Relaxed structures from a DFT study of Ag on Cu's site at the 1/2⟨110⟩ edge dislocation in Cu (Fm-3m)

They can include metastable forms and reference structures, such as a clean host or a free molecule. Learned potentials proposed many of the starting structures, and made any amorphous part.

The defect in the dipole's cell (AgCu743), relaxed in PBEsol with the first 504 atoms held:
744
Lattice="39.2928 0 0 0.0652 24.6673 2.1821 0 0 8.7284" pbc="T T T"
Cu 5.089 1.185 0.643
Cu 7.713 1.241 0.63
Cu 12.999 1.242 0.629
Cu 15.63 1.194 0.639
Cu 10.354 1.254 0.627
Cu 18.799 7.198 0.646
Cu 23.487 0.863 0.704
Cu 20.872 0.974 0.684
Cu 18.251 1.096 0.66
Cu 4.413 7.314 0.707
Cu 16.393 7.328 0.745
Cu 6.801 7.376 0.841
Cu 14.007 7.36 0.882
Cu 9.194 7.347 0.952
Cu 11.606 7.337 0.968
Cu 11.69 3.262 1.247
Cu 1.09 3.043 1.344
Cu 19.637 3.057 1.338
Cu 3.714 3.163 1.313
Cu 6.355 3.248 1.277
Cu 14.358 3.248 1.267
Cu 17.007 3.177 1.303
Cu 9.016 3.266 1.251
Cu 25.071 9.005 1.345
Cu 27.552 8.967 1.328
Cu 30.038 8.955 1.322
Cu 32.524 8.962 1.328
Cu 35.009 8.998 1.342
Cu 27.433 2.8 1.384
Cu 22.25 2.94 1.364
Cu 24.846 2.852 1.379
Cu 22.6 9.085 1.366
Cu 37.483 9.075 1.36
Cu 0.648 9.191 1.385
Cu 20.147 9.207 1.397
Cu 3.089 9.328 1.43
Cu 17.708 9.346 1.448
Cu 22.742 15.31 1.433
Cu 5.526 9.432 1.498
Cu 15.269 9.433 1.52
Cu 20.303 15.45 1.482
Cu 5.437 15.64 1.531
Cu 15.375 15.643 1.532
Cu 17.848 15.568 1.511
Cu 7.921 15.679 1.546
Cu 12.893 15.679 1.548
Cu 10.399 9.442 1.607
Cu 12.832 9.444 1.587
Cu 7.966 9.455 1.571
Cu 10.407 15.689 1.554
Cu 10.356 5.27 1.825
Cu 13.034 5.269 1.841
Cu 4.961 5.233 1.935
Cu 15.742 5.24 1.909
Cu 7.671 5.276 1.856
Cu 21.044 5.02 2.031
Cu 38.989 5.01 2.039
Cu 2.3 5.124 2.001
Cu 18.425 5.138 1.986
Cu 28.745 4.833 2.072
Cu 31.298 4.831 2.073
Cu 23.625 4.925 2.056
Cu 26.189 4.862 2.068
Cu 33.853 4.858 2.071
Cu 36.414 4.918 2.061
Cu 23.883 11.112 2.106
Cu 26.346 11.054 2.075
Cu 21.429 11.22 2.137
Cu 24.061 17.325 2.143
Cu 1.818 11.341 2.164
Cu 18.982 11.357 2.171
Cu 4.266 11.46 2.203
Cu 6.72 11.522 2.248
Cu 16.533 11.468 2.212
Cu 21.652 17.459 2.234
Cu 24.803 23.457 2.235
Cu 22.181 23.559 2.213
Cu 19.561 23.681 2.189
Cu 3.9 23.779 2.171
Cu 16.947 23.789 2.17
Cu 6.506 23.856 2.16
Cu 9.114 23.892 2.158
Cu 11.727 23.894 2.159
Cu 14.338 23.862 2.16
Cu 9.175 11.532 2.286
Cu 11.625 11.528 2.291
Cu 14.078 11.518 2.26
Cu 19.193 17.585 2.266
Cu 6.636 17.729 2.274
Cu 14.188 17.732 2.275
Cu 16.699 17.677 2.273
Cu 9.154 17.755 2.276
Cu 11.671 17.755 2.277
Cu 3.779 1.138 2.835
Cu 6.399 1.22 2.817
Cu 14.316 1.224 2.814
Cu 16.941 1.15 2.831
Cu 9.031 1.251 2.81
Cu 11.678 1.251 2.809
Cu 24.998 6.94 2.784
Cu 27.512 6.899 2.781
Cu 30.03 6.886 2.78
Cu 32.547 6.896 2.782
Cu 35.064 6.934 2.784
Cu 22.495 7.017 2.787
Cu 37.572 7.008 2.784
Cu 0.765 7.115 2.794
Cu 20.02 7.13 2.805
Cu 3.209 7.248 2.841
Cu 25.143 13.148 2.826
Cu 24.791 0.82 2.893
Cu 22.18 0.915 2.877
Cu 19.562 1.036 2.854
Cu 17.591 7.269 2.869
Cu 22.69 13.235 2.871
Cu 20.244 13.369 2.907
Cu 17.794 13.494 2.938
Cu 5.608 7.36 2.953
Cu 15.2 7.36 2.996
Cu 5.47 13.57 2.965
Cu 7.936 13.607 2.993
Cu 10.403 13.612 3.007
Cu 12.869 13.604 2.997
Cu 15.334 13.572 2.97
Cu 20.692 19.578 3.042
Cu 18.099 19.684 3.009
Cu 5.306 19.753 2.991
Cu 7.864 19.8 2.985
Cu 10.417 19.815 2.985
Cu 12.971 19.803 2.987
Cu 15.529 19.76 2.993
Cu 12.81 7.347 3.118
Cu 7.995 7.365 3.088
Cu 23.334 19.458 3.099
Cu 10.399 7.336 3.155
Cu 7.683 3.263 3.444
Cu 10.353 3.264 3.428
Cu 13.026 3.259 3.437
Cu 20.946 2.996 3.534
Cu 2.4 3.104 3.512
Cu 18.324 3.12 3.504
Cu 5.032 3.214 3.477
Cu 15.685 3.222 3.467
Cu 23.833 9.04 3.537
Cu 26.311 8.982 3.518
Cu 28.795 8.958 3.506
Cu 31.281 8.956 3.506
Cu 33.767 8.975 3.517
Cu 36.248 9.031 3.533
Cu 26.14 2.821 3.565
Cu 23.549 2.892 3.555
Cu 21.371 9.142 3.562
Cu 38.715 9.129 3.553
Cu 1.87 9.259 3.587
Cu 18.926 9.278 3.602
Cu 4.307 9.389 3.643
Cu 23.96 15.253 3.582
Cu 21.523 15.38 3.643
Cu 14.05 9.445 3.74
Cu 16.489 9.4 3.664
Cu 6.747 9.452 3.719
Cu 19.077 15.513 3.68
Cu 4.199 15.605 3.705
Cu 16.613 15.611 3.704
Cu 6.678 15.664 3.721
Cu 9.164 15.687 3.733
Cu 11.65 15.686 3.735
Cu 14.135 15.665 3.723
Cu 22.108 21.536 3.732
Cu 19.487 21.659 3.703
Cu 6.545 21.821 3.673
Cu 14.296 21.827 3.674
Cu 16.885 21.76 3.683
Cu 9.128 21.856 3.671
Cu 11.711 21.858 3.672
Cu 9.183 9.448 3.778
Cu 11.615 9.441 3.786
Cu 9.018 5.274 4.016
Cu 11.693 5.269 4.009
Cu 17.093 5.196 4.133
Cu 6.315 5.265 4.074
Cu 14.385 5.262 4.051
Cu 24.909 4.889 4.246
Cu 35.132 4.884 4.25
Cu 22.338 4.968 4.228
Cu 37.699 4.961 4.234
Cu 0.993 5.065 4.204
Cu 19.741 5.077 4.194
Cu 3.622 5.183 4.154
Cu 27.579 11.041 4.244
Cu 27.468 4.844 4.253
Cu 30.021 4.828 4.255
Cu 32.575 4.841 4.255
Cu 25.114 11.077 4.273
Cu 22.654 11.16 4.304
Cu 20.205 11.288 4.336
Cu 5.203 23.822 4.347
Cu 15.642 23.831 4.346
Cu 7.809 23.879 4.34
Cu 10.42 23.897 4.341
Cu 13.033 23.882 4.341
Cu 3.041 11.406 4.365
Cu 17.758 11.419 4.373
Cu 5.492 11.499 4.407
Cu 15.305 11.501 4.418
Cu 22.862 17.388 4.38
Cu 20.428 17.526 4.438
Cu 23.492 23.503 4.407
Cu 20.87 23.62 4.383
Cu 18.253 23.739 4.361
Cu 7.948 11.531 4.452
Cu 10.4 11.53 4.475
Cu 12.851 11.526 4.461
Cu 17.949 17.636 4.453
Cu 5.379 17.704 4.455
Cu 7.895 17.745 4.457
Cu 12.93 17.747 4.459
Cu 15.445 17.709 4.456
Cu 10.413 17.758 4.459
Cu 20.872 0.974 5.048
Cu 18.251 1.096 5.024
Cu 5.089 1.185 5.007
Cu 7.713 1.241 4.994
Cu 12.999 1.242 4.993
Cu 15.63 1.194 5.003
Cu 10.354 1.254 4.991
Cu 26.254 6.915 4.964
Cu 28.771 6.889 4.962
Cu 31.288 6.888 4.963
Cu 33.806 6.911 4.966
Cu 23.744 6.974 4.967
Cu 36.32 6.966 4.966
Cu 21.253 7.069 4.975
Cu 38.819 7.058 4.969
Cu 1.993 7.179 4.992
Cu 18.799 7.198 5.011
Cu 23.916 13.183 5.031
Cu 23.487 0.863 5.068
Cu 4.413 7.314 5.071
Cu 16.393 7.328 5.109
Cu 21.467 13.3 5.072
Cu 19.02 13.436 5.105
Cu 4.239 13.533 5.133
Cu 16.565 13.54 5.136
Cu 6.801 7.376 5.206
Cu 14.007 7.36 5.246
Cu 6.703 13.594 5.162
Cu 9.17 13.612 5.185
Cu 11.636 13.61 5.187
Cu 14.101 13.593 5.167
Cu 22.005 19.517 5.248
Cu 19.391 19.634 5.205
Cu 16.812 19.727 5.182
Cu 6.586 19.781 5.169
Cu 9.141 19.811 5.166
Cu 11.694 19.812 5.167
Cu 14.249 19.785 5.171
Cu 9.194 7.347 5.316
Cu 11.606 7.337 5.332
Cu 6.355 3.248 5.641
Cu 14.358 3.248 5.632
Cu 9.016 3.266 5.615
Cu 11.69 3.262 5.612
Cu 27.433 2.8 5.749
Cu 22.25 2.94 5.728
Cu 24.846 2.852 5.743
Cu 1.09 3.043 5.708
Cu 19.637 3.057 5.702
Cu 3.714 3.163 5.677
Cu 17.007 3.177 5.668
Cu 25.071 9.005 5.709
Cu 27.552 8.967 5.693
Cu 30.038 8.955 5.686
Cu 32.524 8.962 5.692
Cu 35.009 8.998 5.707
Cu 22.6 9.085 5.73
Cu 37.483 9.075 5.724
Cu 0.648 9.191 5.75
Cu 20.147 9.207 5.761
Cu 3.089 9.328 5.794
Cu 17.708 9.346 5.812
Cu 22.742 15.31 5.798
Cu 20.303 15.45 5.846
Cu 5.526 9.432 5.862
Cu 15.269 9.433 5.884
Cu 7.966 9.455 5.936
Cu 5.437 15.64 5.896
Cu 15.375 15.643 5.896
Cu 17.848 15.568 5.875
Cu 7.921 15.679 5.91
Cu 10.407 15.689 5.918
Cu 12.893 15.679 5.912
Cu 23.424 21.477 5.933
Cu 20.795 21.598 5.898
Cu 18.184 21.713 5.874
Cu 5.251 21.791 5.859
Cu 7.837 21.843 5.854
Cu 13.003 21.847 5.855
Cu 15.589 21.798 5.86
Cu 10.42 21.861 5.854
Cu 10.399 9.442 5.971
Cu 12.832 9.444 5.951
Cu 7.671 5.276 6.22
Cu 10.356 5.27 6.189
Cu 13.034 5.268 6.205
Cu 18.425 5.138 6.35
Cu 4.961 5.233 6.299
Cu 15.742 5.24 6.273
Cu 28.745 4.833 6.436
Cu 31.298 4.831 6.437
Cu 23.625 4.925 6.421
Cu 26.189 4.862 6.432
Cu 33.853 4.858 6.435
Cu 36.414 4.918 6.425
Cu 21.044 5.02 6.395
Cu 38.989 5.01 6.403
Cu 2.3 5.124 6.365
Cu 26.346 11.054 6.439
Cu 23.883 11.112 6.471
Cu 21.429 11.22 6.501
Cu 1.818 11.341 6.528
Cu 18.982 11.357 6.535
Cu 24.061 17.325 6.507
Cu 3.9 23.779 6.536
Cu 16.947 23.789 6.534
Cu 6.506 23.856 6.524
Cu 9.114 23.892 6.523
Cu 11.727 23.894 6.523
Cu 14.338 23.862 6.525
Cu 4.266 11.46 6.567
Cu 6.72 11.522 6.612
Cu 9.175 11.532 6.65
Cu 14.078 11.518 6.624
Cu 16.533 11.468 6.577
Cu 21.652 17.459 6.599
Cu 19.193 17.585 6.631
Cu 6.636 17.729 6.638
Cu 14.188 17.732 6.639
Cu 16.699 17.677 6.637
Cu 9.154 17.755 6.641
Cu 11.671 17.755 6.642
Cu 24.803 23.457 6.599
Cu 22.181 23.559 6.577
Cu 19.561 23.681 6.553
Cu 11.625 11.528 6.655
Cu 24.998 6.94 7.148
Cu 27.512 6.899 7.145
Cu 30.03 6.886 7.144
Cu 32.547 6.896 7.146
Cu 35.064 6.934 7.148
Cu 37.572 7.008 7.148
Cu 22.18 0.915 7.241
Cu 19.562 1.036 7.218
Cu 3.779 1.138 7.199
Cu 6.399 1.22 7.181
Cu 14.316 1.224 7.178
Cu 16.941 1.15 7.195
Cu 9.031 1.251 7.173
Cu 11.678 1.251 7.173
Cu 22.495 7.017 7.151
Cu 0.765 7.115 7.157
Cu 20.02 7.13 7.168
Cu 3.209 7.248 7.204
Cu 17.591 7.269 7.233
Cu 25.143 13.148 7.19
Cu 22.69 13.235 7.235
Cu 24.791 0.82 7.256
Cu 5.608 7.36 7.316
Cu 20.244 13.369 7.271
Cu 17.794 13.494 7.303
Cu 5.47 13.57 7.33
Cu 15.334 13.572 7.334
Cu 7.864 19.8 7.349
Cu 10.417 19.815 7.349
Cu 15.2 7.36 7.36
Cu 7.936 13.607 7.357
Cu 10.403 13.612 7.371
Cu 12.869 13.604 7.362
Cu 20.692 19.578 7.406
Cu 18.099 19.684 7.374
Cu 5.306 19.753 7.355
Cu 12.971 19.803 7.351
Cu 15.529 19.76 7.357
Cu 10.399 7.336 7.519
Cu 12.809 7.347 7.482
Cu 7.995 7.365 7.452
Cu 23.334 19.458 7.463
Cu 5.032 3.214 7.841
Cu 15.685 3.222 7.83
Cu 7.683 3.263 7.808
Cu 10.353 3.264 7.792
Cu 13.026 3.259 7.801
Cu 26.14 2.821 7.929
Cu 23.549 2.892 7.919
Cu 20.946 2.996 7.898
Cu 2.4 3.104 7.875
Cu 18.324 3.12 7.868
Cu 23.833 9.04 7.901
Cu 26.311 8.982 7.882
Cu 28.795 8.958 7.869
Cu 31.281 8.956 7.869
Cu 33.767 8.975 7.881
Cu 36.248 9.031 7.896
Cu 21.371 9.142 7.926
Cu 38.715 9.129 7.917
Cu 23.96 15.253 7.947
Cu 1.87 9.259 7.951
Cu 18.926 9.278 7.965
Cu 4.307 9.389 8.007
Cu 16.489 9.4 8.028
Cu 21.523 15.379 8.007
Cu 19.077 15.513 8.045
Cu 6.545 21.821 8.037
Cu 14.296 21.827 8.038
Cu 16.885 21.76 8.048
Cu 9.128 21.856 8.036
Cu 11.711 21.858 8.036
Cu 9.183 9.448 8.142
Cu 14.05 9.445 8.104
Cu 6.747 9.452 8.083
Cu 4.199 15.605 8.07
Cu 16.613 15.611 8.069
Cu 6.678 15.664 8.086
Cu 9.164 15.687 8.098
Cu 11.65 15.686 8.099
Cu 14.135 15.665 8.088
Cu 22.108 21.536 8.097
Cu 19.487 21.659 8.067
Cu 11.615 9.441 8.15
Cu 6.315 5.265 8.438
Cu 9.018 5.274 8.38
Cu 11.693 5.269 8.373
Cu 14.385 5.262 8.414
Cu 3.622 5.183 8.518
Cu 17.093 5.196 8.497
Cu 27.468 4.844 8.616
Cu 30.021 4.828 8.618
Cu 32.575 4.841 8.619
Cu 24.909 4.889 8.609
Cu 35.132 4.884 8.613
Cu 22.338 4.968 8.592
Cu 37.699 4.961 8.597
Cu 0.993 5.065 8.568
Cu 19.741 5.077 8.558
Cu 27.579 11.041 8.608
Cu 25.114 11.077 8.637
Cu 22.654 11.16 8.668
Cu 20.205 11.288 8.699
Cu 3.041 11.406 8.729
Cu 17.758 11.419 8.737
Cu 22.862 17.388 8.744
Cu 20.87 23.62 8.748
Cu 18.253 23.739 8.725
Cu 5.203 23.822 8.711
Cu 15.642 23.831 8.711
Cu 7.809 23.879 8.705
Cu 10.42 23.897 8.706
Cu 13.033 23.882 8.706
Cu 5.492 11.499 8.771
Cu 7.948 11.531 8.816
Cu 10.4 11.53 8.839
Cu 12.851 11.526 8.825
Cu 15.305 11.501 8.782
Cu 20.428 17.526 8.803
Cu 17.949 17.636 8.818
Cu 5.379 17.704 8.82
Cu 7.895 17.745 8.822
Cu 12.93 17.747 8.823
Cu 15.445 17.709 8.821
Cu 10.413 17.758 8.824
Cu 23.492 23.503 8.771
Cu 26.254 6.915 9.328
Cu 28.771 6.889 9.326
Cu 31.288 6.888 9.327
Cu 33.806 6.911 9.329
Cu 23.744 6.974 9.331
Cu 36.32 6.966 9.33
Cu 21.253 7.069 9.338
Cu 38.819 7.058 9.332
Cu 1.993 7.179 9.356
Cu 23.916 13.183 9.396
Cu 21.467 13.3 9.436
Cu 19.02 13.436 9.47
Cu 4.239 13.533 9.498
Cu 16.565 13.54 9.501
Cu 6.703 13.594 9.527
Cu 9.17 13.612 9.549
Cu 14.101 13.593 9.532
Cu 16.812 19.727 9.546
Cu 6.586 19.781 9.534
Cu 9.141 19.811 9.531
Cu 11.694 19.812 9.532
Cu 14.249 19.785 9.536
Cu 11.636 13.61 9.552
Cu 22.005 19.517 9.613
Cu 19.391 19.634 9.57
Cu 18.184 21.713 10.239
Cu 5.251 21.791 10.224
Cu 7.837 21.843 10.218
Cu 13.003 21.847 10.22
Cu 15.589 21.798 10.224
Cu 10.42 21.861 10.219
Cu 23.424 21.477 10.297
Cu 20.795 21.598 10.263
Cu 26.095 0.788 0.714
Cu 28.706 0.752 0.713
Cu 31.317 0.754 0.712
Cu 33.927 0.787 0.71
Cu 36.536 0.863 0.7
Cu 39.146 0.966 0.684
Cu 2.471 1.084 0.664
Cu 30.015 2.785 1.384
Cu 32.598 2.799 1.384
Cu 35.184 2.849 1.379
Cu 37.777 2.934 1.365
Cu 25.179 15.216 1.362
Cu 34.926 15.184 1.372
Cu 37.361 15.306 1.443
Cu 0.508 15.441 1.487
Cu 2.964 15.559 1.514
Cu 28.841 17.304 1.914
Cu 31.25 17.299 1.916
Cu 33.629 17.181 2.001
Cu 26.446 17.281 2.007
Cu 28.811 11.034 2.053
Cu 31.276 11.027 2.054
Cu 33.744 11.04 2.076
Cu 36.211 11.098 2.104
Cu 38.666 11.207 2.131
Cu 36.027 17.322 2.167
Cu 38.454 17.455 2.244
Cu 27.429 23.406 2.246
Cu 30.075 23.39 2.241
Cu 32.715 23.407 2.236
Cu 35.348 23.464 2.223
Cu 37.967 23.556 2.207
Cu 1.292 23.672 2.19
Cu 1.628 17.575 2.268
Cu 4.125 17.669 2.272
Cu 27.597 13.118 2.781
Cu 30.047 13.113 2.764
Cu 32.497 13.099 2.785
Cu 34.957 13.125 2.83
Cu 27.397 0.768 2.898
Cu 30.006 0.756 2.898
Cu 32.624 0.766 2.893
Cu 35.231 0.82 2.888
Cu 37.845 0.915 2.878
Cu 1.164 1.026 2.858
Cu 37.411 13.222 2.87
Cu 0.562 13.358 2.907
Cu 3.011 13.483 2.937
Cu 0.171 19.57 3.032
Cu 2.746 19.674 3.005
Cu 36.871 19.46 3.068
Cu 26.031 19.384 3.18
Cu 28.716 19.375 3.226
Cu 31.356 19.375 3.228
Ag 34.114 19.369 3.17
Cu 39.079 2.988 3.538
Cu 26.399 15.199 3.507
Cu 28.833 15.201 3.455
Cu 31.265 15.195 3.457
Cu 33.699 15.162 3.518
Cu 28.723 2.791 3.567
Cu 31.307 2.788 3.567
Cu 33.891 2.819 3.564
Cu 36.479 2.887 3.556
Cu 36.147 15.228 3.59
Cu 38.58 15.374 3.649
Cu 1.734 15.503 3.684
Cu 38.056 21.541 3.726
Cu 1.367 21.652 3.703
Cu 3.96 21.752 3.684
Cu 24.742 21.43 3.77
Cu 27.393 21.389 3.8
Cu 30.053 21.39 3.808
Cu 32.69 21.427 3.809
Cu 35.454 21.475 3.768
Cu 27.641 17.292 4.132
Cu 30.049 17.306 4.084
Cu 32.457 17.273 4.146
Cu 30.044 11.031 4.232
Cu 32.51 11.031 4.246
Cu 34.978 11.062 4.273
Cu 37.44 11.147 4.299
Cu 0.596 11.274 4.329
Cu 34.859 17.202 4.311
Cu 25.254 17.288 4.258
Cu 37.243 17.39 4.395
Cu 0.392 17.518 4.442
Cu 26.112 23.427 4.424
Cu 28.744 23.401 4.429
Cu 31.378 23.412 4.43
Cu 34.033 23.427 4.412
Cu 36.672 23.518 4.405
Cu 39.282 23.617 4.383
Cu 2.599 23.729 4.363
Cu 2.874 17.626 4.453
Cu 28.822 13.115 4.95
Cu 2.472 1.084 5.029
Cu 26.37 13.127 4.984
Cu 31.273 13.111 4.952
Cu 33.727 13.108 4.991
Cu 36.184 13.166 5.035
Cu 31.321 0.748 5.075
Cu 26.093 0.789 5.079
Cu 28.703 0.755 5.08
Cu 33.928 0.782 5.071
Cu 36.533 0.856 5.063
Cu 39.148 0.966 5.05
Cu 38.632 13.29 5.071
Cu 1.785 13.424 5.105
Cu 38.162 19.514 5.233
Cu 1.46 19.624 5.199
Cu 4.028 19.718 5.179
Cu 24.677 19.411 5.321
Cu 35.533 19.389 5.34
Cu 27.379 19.375 5.392
Cu 30.042 19.375 5.415
Cu 32.685 19.368 5.435
Cu 30.048 15.2 5.63
Cu 30.017 2.782 5.748
Cu 32.599 2.797 5.747
Cu 35.183 2.847 5.742
Cu 37.776 2.932 5.729
Cu 25.179 15.215 5.726
Cu 27.616 15.197 5.657
Cu 32.483 15.186 5.665
Cu 34.924 15.183 5.75
Cu 37.361 15.303 5.805
Cu 0.508 15.441 5.851
Cu 2.964 15.559 5.878
Cu 34.081 21.376 5.934
Cu 36.742 21.479 5.925
Cu 0.064 21.595 5.897
Cu 2.664 21.705 5.875
Cu 26.065 21.4 5.969
Cu 28.723 21.387 5.992
Cu 31.381 21.39 5.991
Cu 28.841 17.303 6.278
Cu 31.251 17.295 6.281
Cu 28.811 11.033 6.417
Cu 31.277 11.03 6.418
Cu 33.744 11.043 6.441
Cu 26.446 17.28 6.371
Cu 33.65 17.265 6.39
Cu 36.21 11.099 6.469
Cu 38.665 11.208 6.495
Cu 36.042 17.306 6.54
Cu 38.458 17.454 6.608
Cu 1.629 17.575 6.633
Cu 4.125 17.669 6.636
Cu 27.425 23.409 6.611
Cu 30.064 23.398 6.614
Cu 32.72 23.395 6.593
Cu 35.345 23.449 6.581
Cu 37.972 23.557 6.576
Cu 1.294 23.674 6.556
Cu 27.596 13.118 7.145
Cu 30.046 13.11 7.127
Cu 32.499 13.108 7.15
Cu 37.838 0.908 7.238
Cu 1.162 1.025 7.222
Cu 34.957 13.13 7.198
Cu 37.409 13.226 7.235
Cu 30.014 0.745 7.258
Cu 27.399 0.766 7.262
Cu 32.624 0.763 7.257
Cu 35.23 0.817 7.251
Cu 0.561 13.358 7.271
Cu 3.011 13.484 7.302
Cu 36.851 19.45 7.441
Cu 0.168 19.57 7.396
Cu 2.745 19.674 7.37
Cu 26.031 19.384 7.544
Cu 34.121 19.374 7.522
Cu 28.717 19.375 7.592
Cu 31.372 19.367 7.591
Cu 28.831 15.199 7.819
Cu 31.26 15.188 7.819
Cu 28.725 2.787 7.93
Cu 31.307 2.786 7.93
Cu 33.89 2.819 7.928
Cu 36.479 2.886 7.919
Cu 39.077 2.986 7.901
Cu 26.398 15.199 7.871
Cu 33.701 15.182 7.884
Cu 36.144 15.239 7.961
Cu 38.579 15.374 8.013
Cu 1.734 15.503 8.048
Cu 3.959 21.752 8.048
Cu 24.742 21.43 8.134
Cu 32.743 21.374 8.132
Cu 35.41 21.425 8.1
Cu 38.047 21.534 8.091
Cu 1.365 21.651 8.067
Cu 27.393 21.388 8.165
Cu 30.06 21.384 8.177
Cu 30.044 17.303 8.449
Cu 27.64 17.292 8.496
Cu 32.447 17.264 8.496
Cu 30.042 11.028 8.596
Cu 32.51 11.031 8.608
Cu 34.979 11.063 8.637
Cu 25.254 17.288 8.622
Cu 34.838 17.275 8.645
Cu 37.44 11.148 8.663
Cu 0.596 11.274 8.693
Cu 39.277 23.613 8.747
Cu 2.598 23.729 8.727
Cu 37.24 17.386 8.764
Cu 0.391 17.518 8.807
Cu 2.874 17.626 8.818
Cu 26.112 23.427 8.789
Cu 28.747 23.397 8.794
Cu 31.401 23.388 8.784
Cu 34.033 23.425 8.768
Cu 36.654 23.499 8.76
Cu 26.37 13.128 9.348
Cu 28.821 13.114 9.314
Cu 31.268 13.1 9.314
Cu 33.727 13.106 9.352
Cu 36.186 13.167 9.399
Cu 38.632 13.291 9.436
Cu 1.785 13.424 9.469
Cu 4.028 19.717 9.543
Cu 35.537 19.409 9.613
Cu 38.164 19.512 9.594
Cu 1.46 19.624 9.563
Cu 24.677 19.411 9.685
Cu 32.722 19.356 9.697
Cu 27.38 19.375 9.756
Cu 30.051 19.374 9.776
Cu 27.616 15.198 10.022
Cu 30.045 15.199 9.995
Cu 32.47 15.158 10.021
Cu 2.663 21.704 10.238
Cu 26.066 21.4 10.333
Cu 31.412 21.374 10.343
Cu 34.08 21.421 10.278
Cu 36.729 21.479 10.282
Cu 0.062 21.594 10.26
Cu 28.728 21.384 10.354
